Relaxed structures: P42/mnm IrO2(100) on Ia-3 La2O3(110)

6 cells of IrO2(100) on 1 of La2O3(110), with [02-1] along [1-1-1]; the film is strained by +3.6% and +3.5% in the plane and −4.8% along its normal. The learned potential PET-MAD placed the film on the substrate, for up to three pairs of terminations. DFT then relaxed up to 6 Å on each side of the interface, with the rest of the substrate held and the rest of the film rigid, and the same atoms of each slab alone.

The interface (36 Ir, 40 La and 132 O atoms), relaxed in r2SCAN+rVV10:
208
Lattice="9.8162 0 0 -3.2721 9.2548 0 0 0 46.08" pbc="T T F"
O 5.573 0.933 6.943
La 1.867 5.608 6.893
O 5.866 8.563 6.989
La 4.71 3.201 7.132
O 4.21 5.542 7.075
La -1.835 7.83 7.1
O -0.43 5.976 7.183
La 7.859 1.274 7.295
O 2.182 3.456 7.296
O 6.941 3.511 7.39
O -0.828 9.176 8.608
La 4.751 7.072 8.691
O 2.235 6.875 8.773
O -0.577 2.401 8.918
La -1.573 4.601 8.913
O 7.155 6.83 9.014
La 1.604 9.248 8.964
La 1.767 2.192 9.226
O 4.268 2.349 9.245
O 7.274 0.117 9.26
O 7.106 3.474 10.837
O 4.337 5.976 10.826
La -1.453 7.955 10.804
O -0.543 5.659 10.947
La 8.341 1.429 11.002
La 1.822 6.041 11.003
O 2.224 3.686 11.075
O 0.866 8.359 11.138
O 0.886 0.883 11.153
La 4.739 3.617 11.211
O 4.167 9.246 12.683
La 7.994 4.759 12.755
O -2.488 7.166 12.773
O 4.056 2.019 12.894
La 1.636 2.314 12.983
La 4.908 6.941 12.983
O -0.784 2.609 13.073
O 2.488 6.716 13.194
La 1.822 9.123 13.212
O 5.649 4.636 13.284
La 8.367 1.025 14.759
O 2.377 3.726 14.83
O -0.895 5.52 14.844
O 1.041 0.953 14.919
La 4.722 3.207 14.987
La -1.823 7.834 14.987
O 5.993 1.169 15.145
O 5.503 7.937 15.13
O 0.551 8.241 15.055
La 1.45 5.916 15.215
O 5.76 4.558 16.691
O 8.775 2.271 16.78
La 1.45 2.446 16.762
O 2.721 7.071 16.901
La 4.908 0 16.991
La -1.636 4.627 16.991
O 3.823 2.184 17.08
La 5.095 6.809 17.219
O -2.231 6.984 17.201
O 0.784 4.697 17.291
La 5.095 3.339 18.766
O 0.551 8.085 18.837
O 5.993 1.014 18.927
O 1.041 1.318 18.852
La 8.367 1.421 18.995
La 1.822 6.048 18.995
O 7.439 3.735 19.137
O 5.503 8.302 19.062
O 4.167 5.529 19.152
La -1.823 8.23 19.223
O 0.884 4.609 20.731
La 4.725 0.133 20.79
O 4.065 2.582 20.834
O 7.373 6.625 20.901
La 1.62 2.31 21.027
La 4.928 6.928 21.022
O 2.506 7.261 21.094
O 9.034 2.082 21.165
La -1.459 4.465 21.239
O -0.907 9.246 21.196
La 1.851 5.651 22.835
O 5.593 0.996 22.907
O 4.319 5.557 22.902
La -1.709 7.876 22.924
O 5.807 8.273 22.915
La 4.678 3.227 23.015
O 7.019 3.695 23.133
La 7.995 1.248 23.22
O 2.316 3.283 23.242
O -0.607 5.775 23.253
O 2.754 0.155 24.09
O -0.454 2.652 24.445
O 2.297 7.04 24.576
La -1.553 4.578 24.946
La 4.709 7.102 24.862
La 1.725 9.207 24.978
O 4.086 9.217 24.969
La 1.673 1.901 25.12
O 3.756 1.985 26.124
O 6.875 6.53 26.079
O 4.919 4.241 26.949
O -1.732 8.874 26.894
O -0.536 5.709 26.953
O 6.071 1.14 27.071
O 0.527 2.662 27.105
O 3.83 7.285 27.103
Ir -1.94 6.99 27.643
Ir 4.676 2.387 27.724
Ir 0.316 0.824 27.892
Ir -0.769 3.928 27.948
Ir 3.638 5.462 27.88
Ir 2.54 8.559 27.948
O 6.55 8.219 28.543
O 4.374 0.529 28.571
O 3.313 3.613 28.561
O 7.624 5.162 28.554
O 2.202 6.727 28.631
O 8.741 2.109 28.671
O 0.753 4.498 28.987
O 1.716 1.344 29.084
O 4.973 5.966 29.133
O -0.556 7.493 29.075
O 3.998 9.118 29.058
O 6 2.87 29.152
Ir 3.021 0.058 29.911
Ir 1.967 3.172 29.92
Ir 6.301 4.696 29.935
Ir 0.832 6.264 29.919
Ir 5.238 7.796 29.939
Ir 7.382 1.641 29.96
O 8.756 0.371 30.762
O 3.288 1.891 30.751
O 7.64 3.459 30.774
O 2.203 5.001 30.752
O 6.566 6.527 30.755
O 1.085 8.076 30.76
O 5.991 1.13 31.243
O 0.559 2.692 31.223
O 4.912 4.219 31.248
O -0.551 5.76 31.224
O 3.83 7.32 31.237
O -1.636 8.845 31.232
Ir 0.302 0.858 32.065
Ir 4.652 2.392 32.068
Ir -0.792 3.942 32.065
Ir 3.569 5.484 32.065
Ir -1.886 7.022 32.065
Ir 2.472 8.566 32.066
O 4.387 0.566 32.87
O 8.75 2.108 32.87
O 3.297 3.651 32.87
O 7.659 5.193 32.87
O 2.206 6.736 32.87
O 6.569 8.278 32.87
O 1.664 1.34 33.386
O 6.027 2.882 33.386
O 0.573 4.425 33.386
O 4.936 5.967 33.386
O -0.518 7.51 33.386
O 3.845 9.052 33.386
Ir 3.027 0.09 34.193
Ir 7.389 1.633 34.193
Ir 1.936 3.175 34.193
Ir 6.299 4.718 34.193
Ir 0.845 6.26 34.193
Ir 5.208 7.803 34.193
O 8.732 0.372 35.042
O 3.279 1.915 35.042
O 7.642 3.457 35.042
O 2.188 4.999 35.042
O 6.551 6.542 35.042
O 1.097 8.084 35.042
O 5.996 1.142 35.479
O 0.543 2.684 35.479
O 4.905 4.227 35.479
O -0.548 5.769 35.479
O 3.815 7.312 35.479
O -1.639 8.854 35.479
Ir 0.304 0.864 36.334
Ir 4.667 2.406 36.334
Ir -0.786 3.949 36.334
Ir 3.577 5.491 36.334
Ir -1.877 7.034 36.334
Ir 2.486 8.576 36.334
O 4.471 0.601 37.235
O 8.834 2.143 37.235
O 3.38 3.686 37.235
O 7.743 5.228 37.235
O 2.289 6.771 37.235
O 6.652 8.313 37.235
O 1.667 1.349 37.627
O 6.03 2.892 37.627
O 0.576 4.434 37.627
O 4.939 5.977 37.627
O -0.514 7.519 37.627
O 3.848 9.062 37.627
Ir 3.07 0.113 38.44
Ir 7.433 1.655 38.44
Ir 1.979 3.198 38.44
Ir 6.342 4.74 38.44
Ir 0.889 6.283 38.44
Ir 5.251 7.825 38.44
O 8.514 0.299 39.392
O 3.06 1.842 39.392
O 7.423 3.384 39.392
O 1.969 4.926 39.392
O 6.332 6.469 39.392
O 0.879 8.011 39.392

The slab of Ia-3 La2O3(110) alone (40 La and 60 O atoms), relaxed in r2SCAN+rVV10:
100
Lattice="9.8162 0 0 -3.2721 9.2548 0 0 0 32" pbc="T T F"
O 5.573 0.933 6.931
La 1.867 5.608 6.881
O 5.866 8.563 6.977
La 4.71 3.201 7.12
O 4.21 5.542 7.063
La -1.835 7.83 7.088
O -0.43 5.976 7.171
La 7.859 1.274 7.283
O 2.182 3.456 7.284
O 6.941 3.511 7.378
O -0.828 9.176 8.596
La 4.751 7.072 8.679
O 2.235 6.875 8.761
O -0.577 2.401 8.906
La -1.573 4.601 8.901
O 7.155 6.83 9.002
La 1.604 9.248 8.952
O 7.274 0.117 9.248
La 1.767 2.192 9.214
O 4.268 2.349 9.233
O 7.106 3.474 10.825
O 4.337 5.976 10.814
La -1.453 7.955 10.792
O -0.543 5.659 10.935
La 8.341 1.429 10.99
La 1.822 6.041 10.991
O 0.886 0.883 11.142
O 2.224 3.686 11.063
O 0.866 8.359 11.127
La 4.739 3.617 11.199
La 7.994 4.759 12.743
O 4.167 9.246 12.671
O -2.488 7.166 12.761
O 4.056 2.019 12.882
La 1.636 2.314 12.971
La 4.908 6.941 12.971
O -0.784 2.609 13.061
O 2.488 6.716 13.182
La 1.822 9.123 13.2
O 5.649 4.636 13.272
La 8.367 1.025 14.747
O 2.377 3.726 14.818
O -0.895 5.52 14.832
O 1.041 0.953 14.907
La 4.722 3.207 14.975
La -1.823 7.834 14.975
O 0.551 8.241 15.043
O 5.993 1.169 15.133
O 5.503 7.937 15.118
La 1.45 5.916 15.204
O 5.76 4.558 16.679
O 8.775 2.271 16.768
La 1.45 2.446 16.75
O 2.721 7.071 16.889
La 4.908 0 16.979
La -1.636 4.627 16.979
O 3.823 2.184 17.068
La 5.095 6.809 17.207
O -2.231 6.984 17.19
O 0.784 4.697 17.279
O 1.041 1.318 18.84
La 5.095 3.339 18.754
O 0.551 8.085 18.825
O 5.993 1.014 18.915
La 8.367 1.421 18.983
La 1.822 6.048 18.983
O 7.439 3.735 19.125
O 4.167 5.529 19.14
O 5.503 8.302 19.05
La -1.823 8.23 19.211
O 0.873 4.619 20.681
La 4.717 0.141 20.758
O 4.055 2.539 20.768
O 7.327 6.641 20.917
La 1.636 2.296 20.981
La 4.909 6.962 20.976
O 2.486 7.249 21.053
O 9.03 2.084 21.207
La -1.438 4.488 21.191
O -0.91 9.247 21.278
O 5.677 0.934 22.845
La 1.843 5.686 22.764
O 4.293 5.608 22.878
O 5.632 8.35 22.887
La 4.755 3.248 22.991
O 2.278 3.297 23.122
O 7.161 3.642 23.142
La -1.843 7.833 23.07
O -0.564 5.775 23.192
La 8.078 1.32 23.361
O 2.473 0.126 24.521
O 2.241 7.039 24.6
La 4.674 7.149 24.704
O -0.348 2.667 24.812
La 4.971 0.058 24.879
La -1.601 4.666 24.864
O 6.925 6.512 24.918
La 1.947 2.197 25.08
O 4.268 2.383 25.107
O 7.264 0.041 25.165

The strained slab of P42/mnm IrO2(100) alone (36 Ir and 72 O atoms), relaxed in r2SCAN+rVV10:
108
Lattice="9.8162 0 0 -3.2721 9.2548 0 0 0 25.6" pbc="T T F"
O 6.044 1.48 6.617
O 0.59 3.023 6.617
O 4.953 4.565 6.616
O -0.5 6.108 6.617
O 3.862 7.65 6.616
O -1.591 9.194 6.617
Ir 0.482 1.249 7.505
Ir 4.845 2.791 7.505
Ir -0.609 4.334 7.504
Ir 3.755 5.876 7.504
Ir -1.699 7.419 7.504
Ir 2.664 8.961 7.504
O 4.541 0.948 8.294
O 8.904 2.492 8.295
O 3.45 4.033 8.294
O 7.814 5.577 8.295
O 2.36 7.118 8.294
O 6.723 8.661 8.295
O 7.329 0.2 8.732
O 1.875 1.743 8.732
O 6.239 3.284 8.732
O 0.785 4.827 8.732
O 5.148 6.37 8.732
O -0.306 7.913 8.732
Ir 3.182 0.469 9.605
Ir 7.546 2.011 9.605
Ir 2.092 3.554 9.605
Ir 6.455 5.096 9.605
Ir 1.001 6.639 9.605
Ir 5.364 8.181 9.605
O 8.879 0.747 10.442
O 3.425 2.29 10.443
O 7.789 3.832 10.442
O 2.335 5.375 10.442
O 6.698 6.917 10.442
O 1.244 8.46 10.442
O 6.145 1.517 10.902
O 0.691 3.06 10.902
O 5.054 4.602 10.902
O -0.399 6.144 10.902
O 3.963 7.687 10.902
O -1.49 9.229 10.902
Ir 0.443 1.235 11.74
Ir 4.805 2.778 11.74
Ir -0.648 4.32 11.74
Ir 3.715 5.863 11.74
Ir -1.739 7.405 11.74
Ir 2.624 8.948 11.74
O 4.533 0.946 12.544
O 8.896 2.488 12.544
O 3.443 4.031 12.544
O 7.805 5.573 12.544
O 2.352 7.116 12.544
O 6.715 8.658 12.544
O 7.263 0.178 13.06
O 1.81 1.72 13.06
O 6.173 3.263 13.06
O 0.719 4.805 13.06
O 5.082 6.348 13.06
O -0.372 7.89 13.06
Ir 3.173 0.47 13.867
Ir 7.535 2.013 13.867
Ir 2.082 3.555 13.867
Ir 6.445 5.098 13.867
Ir 0.991 6.64 13.867
Ir 5.354 8.183 13.867
O 8.878 0.752 14.716
O 3.425 2.295 14.716
O 7.788 3.837 14.716
O 2.334 5.38 14.716
O 6.697 6.922 14.716
O 1.243 8.465 14.716
O 6.142 1.522 15.153
O 0.689 3.065 15.153
O 5.051 4.607 15.153
O -0.402 6.149 15.153
O 3.961 7.692 15.153
O -1.493 9.234 15.153
Ir 0.45 1.244 16.008
Ir 4.813 2.787 16.008
Ir -0.64 4.329 16.008
Ir 3.723 5.872 16.008
Ir -1.731 7.414 16.008
Ir 2.632 8.957 16.008
O 4.617 0.981 16.909
O -0.837 2.524 16.909
O 3.526 4.066 16.909
O -1.927 5.609 16.909
O 2.435 7.151 16.909
O -3.018 8.694 16.909
O 7.266 0.187 17.301
O 1.813 1.73 17.301
O 6.176 3.272 17.301
O 0.722 4.815 17.301
O 5.085 6.357 17.301
O -0.369 7.9 17.301
Ir 3.216 0.493 18.114
Ir 7.579 2.035 18.114
Ir 2.125 3.578 18.114
Ir 6.488 5.12 18.114
Ir 1.035 6.663 18.114
Ir 5.397 8.205 18.114
O 8.659 0.679 19.066
O 3.206 2.222 19.066
O 7.569 3.764 19.066
O 2.115 5.307 19.066
O 6.478 6.849 19.066
O 1.025 8.392 19.066

The interface (36 Ir, 40 La and 132 O atoms), relaxed in r2SCAN+rVV10:
208
Lattice="9.8162 0 0 -3.2721 9.2548 0 0 0 46.08" pbc="T T F"
O 0.89 4.561 6.747
La 4.711 0.272 6.803
O 4.1 2.507 6.815
O 7.115 6.402 6.947
La 1.665 2.4 7.035
La 4.948 6.988 7.008
O 2.652 7.501 7.027
La -1.365 4.477 7.194
O -0.659 2.122 7.285
O 2.568 0.045 7.358
La 1.816 5.771 8.524
O 4.325 5.663 8.731
O 5.628 8.332 8.69
O 5.627 0.937 8.777
La -1.796 7.83 8.814
La 4.753 3.272 8.911
O 7.13 3.611 9.006
O -0.551 5.779 9.007
La 8.031 1.32 9.121
O 2.262 3.368 9.055
O -0.788 9.168 10.605
O 2.236 6.903 10.67
La 4.723 7.082 10.703
O -0.532 2.456 10.828
La 4.898 0.006 10.908
La -1.616 4.638 10.908
O 7.094 6.813 10.958
La 1.826 2.185 11.118
O 4.312 2.358 11.118
O 7.343 0.053 11.201
O 7.095 3.458 12.73
O 4.314 5.945 12.745
La -1.45 7.966 12.659
O -0.551 5.642 12.82
La 8.367 1.421 12.888
La 1.822 6.048 12.888
O 0.895 0.901 13.045
O 2.231 3.675 12.956
O 0.895 8.362 13.031
La 4.722 3.602 13.116
O 4.167 9.246 14.591
La 7.994 4.759 14.663
O -2.488 7.166 14.681
O 4.056 2.019 14.802
La 1.636 2.314 14.891
La 4.908 6.941 14.891
O -0.784 2.609 14.981
O 2.488 6.716 15.102
La 1.822 9.123 15.12
O 5.649 4.636 15.192
La 8.367 1.025 16.667
O 2.377 3.726 16.738
O 1.041 0.953 16.827
O -0.895 5.52 16.752
La 4.722 3.207 16.895
La -1.823 7.834 16.895
O 5.503 7.937 17.038
O 0.551 8.241 16.963
O 5.993 1.169 17.053
La 1.45 5.916 17.124
O 5.76 4.558 18.599
O 8.775 2.271 18.688
La 1.45 2.446 18.671
O 2.721 7.071 18.809
La 4.908 0 18.899
La -1.636 4.627 18.899
O 3.823 2.184 18.988
La 5.095 6.809 19.127
O -2.231 6.984 19.11
O 0.784 4.697 19.199
La 5.104 3.355 20.694
O 1.065 1.382 20.845
O 0.554 8.128 20.804
O 5.971 1.032 20.871
La 8.364 1.438 20.907
La 1.806 6.024 20.929
O 5.524 8.332 20.854
O 7.479 3.813 21.015
O 4.097 5.516 20.979
La -1.856 8.285 21.094
La 4.68 0.121 22.658
O 3.949 2.455 22.664
O 1.007 4.71 22.847
O 7.343 6.709 22.826
La 4.824 6.946 22.837
O -0.723 2.265 22.976
La 1.566 2.324 23.041
O 2.44 7.351 22.999
La -1.432 4.577 23.092
O 2.384 0.017 23.253
O 6.812 3.38 24.09
O 5.619 8.733 24.068
O 4.043 5.334 24.268
La 4.749 3.239 24.723
La -2.153 8.008 24.742
La 1.836 5.92 24.827
La 8.169 1.513 25.015
O 5.989 1.072 25.476
O -0.416 5.936 25.53
O 1.034 2.663 25.644
O 9.638 0.497 26.645
O 8.442 3.542 26.574
O 1.909 8.086 26.551
O 3.946 2.035 26.723
O 7.246 6.68 26.729
O 2.99 5.091 26.776
Ir 5.389 0.743 27.283
Ir 0.112 2.388 27.296
Ir -1.107 5.433 27.289
Ir 3.245 6.944 27.5
Ir 4.328 3.848 27.601
Ir -2.184 8.506 27.608
O 5.784 2.617 28.122
O 0.331 4.227 28.056
O 3.563 8.833 28.096
O 1.464 1.104 28.173
O 4.68 5.697 28.242
O -0.771 7.266 28.172
O 6.1 7.96 28.624
O 8.528 1.872 28.695
O 2.863 3.33 28.698
O 7.432 4.935 28.736
O 1.887 6.465 28.744
O 4.159 0.312 28.784
Ir 8.165 0.035 29.492
Ir 7.13 3.095 29.492
Ir 1.602 4.633 29.521
Ir 6.021 6.17 29.541
Ir 0.559 7.737 29.541
Ir 2.745 1.544 29.556
O 6.84 1.286 30.321
O 1.351 2.8 30.34
O 5.764 4.34 30.347
O 0.273 5.9 30.337
O 4.637 7.439 30.339
O -0.795 8.977 30.361
O 9.559 0.489 30.824
O 8.484 3.586 30.837
O 3.005 5.111 30.836
O 7.399 6.678 30.838
O 1.942 8.216 30.849
O 4.127 2.047 30.853
Ir 5.476 0.79 31.66
Ir 0.005 2.322 31.66
Ir 4.38 3.868 31.66
Ir -1.079 5.413 31.662
Ir 3.282 6.951 31.661
Ir -2.173 8.494 31.664
O 1.375 1.073 32.466
O 5.738 2.615 32.466
O 0.284 4.157 32.466
O 4.647 5.7 32.466
O -0.806 7.242 32.466
O 3.557 8.785 32.466
O 4.099 0.298 32.982
O 8.461 1.841 32.982
O 3.008 3.383 32.982
O 7.371 4.926 32.982
O 1.917 6.468 32.982
O 6.28 8.011 32.982
Ir 8.189 0.005 33.789
Ir 2.736 1.548 33.789
Ir 7.099 3.09 33.789
Ir 1.645 4.633 33.789
Ir 6.008 6.175 33.789
Ir 0.555 7.718 33.789
O 6.846 1.266 34.638
O 1.393 2.809 34.638
O 5.756 4.351 34.638
O 0.302 5.894 34.638
O 4.665 7.436 34.638
O -0.788 8.978 34.638
O 9.583 0.496 35.075
O 4.129 2.039 35.075
O 8.492 3.581 35.075
O 3.038 5.124 35.075
O 7.401 6.666 35.075
O 1.948 8.209 35.075
Ir 5.458 0.774 35.93
Ir 0.005 2.317 35.93
Ir 4.367 3.859 35.93
Ir -1.086 5.402 35.93
Ir 3.277 6.944 35.93
Ir -2.177 8.486 35.93
O 1.292 1.037 36.831
O 5.654 2.58 36.831
O 0.201 4.122 36.831
O 4.564 5.665 36.831
O -0.89 7.207 36.831
O 3.473 8.749 36.831
O 4.096 0.289 37.223
O 8.458 1.831 37.223
O 3.005 3.374 37.223
O 7.368 4.916 37.223
O 1.914 6.458 37.223
O 6.277 8.001 37.223
Ir 2.692 1.525 38.036
Ir 7.055 3.068 38.036
Ir 1.602 4.61 38.036
Ir 5.965 6.153 38.036
Ir 0.511 7.695 38.036
Ir 4.874 9.238 38.036
O 7.065 1.339 38.988
O 1.612 2.881 38.988
O 5.975 4.424 38.988
O 0.521 5.966 38.988
O 4.884 7.509 38.988
O -0.57 9.051 38.988

The slab of Ia-3 La2O3(110) alone (40 La and 60 O atoms), relaxed in r2SCAN+rVV10:
100
Lattice="9.8162 0 0 -3.2721 9.2548 0 0 0 32" pbc="T T F"
La 4.711 0.272 6.934
O 4.1 2.507 6.946
O 0.89 4.561 6.878
O 7.115 6.402 7.078
La 4.948 6.988 7.139
La 1.665 2.4 7.166
O 2.652 7.501 7.158
La -1.365 4.477 7.324
O -0.659 2.122 7.415
O 2.568 0.045 7.489
La 1.816 5.771 8.655
O 5.628 8.332 8.821
O 5.627 0.937 8.908
O 4.325 5.663 8.861
La -1.796 7.83 8.944
La 4.753 3.272 9.041
O 7.13 3.611 9.137
O -0.551 5.779 9.138
O 2.262 3.368 9.186
La 8.031 1.32 9.252
O -0.788 9.168 10.736
O 2.236 6.903 10.801
La 4.723 7.082 10.833
La 4.898 0.006 11.039
O -0.532 2.456 10.959
La -1.616 4.638 11.039
O 7.094 6.813 11.089
La 1.826 2.185 11.249
O 4.312 2.358 11.249
O 7.343 0.053 11.332
La -1.45 7.966 12.79
O 7.095 3.458 12.861
O 4.314 5.945 12.876
La 8.367 1.421 13.019
O -0.551 5.642 12.951
La 1.822 6.048 13.019
O 2.231 3.675 13.086
O 0.895 0.901 13.176
La 4.722 3.602 13.247
O 0.895 8.362 13.161
O 4.167 9.246 14.722
La 7.994 4.759 14.794
O -2.488 7.166 14.812
O 4.056 2.019 14.933
La 1.636 2.314 15.022
La 4.908 6.941 15.022
O -0.784 2.609 15.112
O 2.488 6.716 15.233
O 5.649 4.636 15.322
La 1.822 9.123 15.251
La 8.367 1.025 16.798
O 2.377 3.726 16.869
O -0.895 5.52 16.883
O 1.041 0.953 16.958
La 4.722 3.207 17.026
La -1.823 7.834 17.026
O 0.551 8.241 17.094
O 5.993 1.169 17.183
O 5.503 7.937 17.169
La 1.45 5.916 17.254
O 5.76 4.558 18.73
O 8.775 2.271 18.819
La 1.45 2.446 18.801
O 2.721 7.071 18.94
La 4.908 0 19.03
La -1.636 4.627 19.03
O 3.823 2.184 19.119
O -2.231 6.984 19.24
O 0.784 4.697 19.33
La 5.095 6.809 19.258
La 5.107 3.354 20.811
O 1.046 1.294 20.886
O 0.537 8.071 20.863
O 6.007 1.005 20.957
La 8.363 1.429 21.027
La 1.84 6.035 21.024
O 5.515 8.316 21.083
O 7.459 3.772 21.201
O 4.176 5.54 21.176
La -1.842 8.227 21.231
La 4.737 0.084 22.799
O 4.053 2.49 22.793
O 0.95 4.582 22.777
O 7.322 6.697 23.018
La 1.634 2.28 23.074
La 4.865 6.983 23.116
O 2.465 7.201 23.109
O 9.005 2.079 23.271
La -1.459 4.516 23.36
O -0.893 9.222 23.399
O 4.25 5.37 24.636
La 1.851 5.523 24.736
O 5.795 0.893 24.752
O 5.771 8.516 24.826
La 4.7 3.171 24.925
La -1.832 7.817 24.907
O 7.068 3.472 24.963
O -0.436 6.052 25.034
La 7.919 1.305 25.134
O 2.292 3.254 25.102
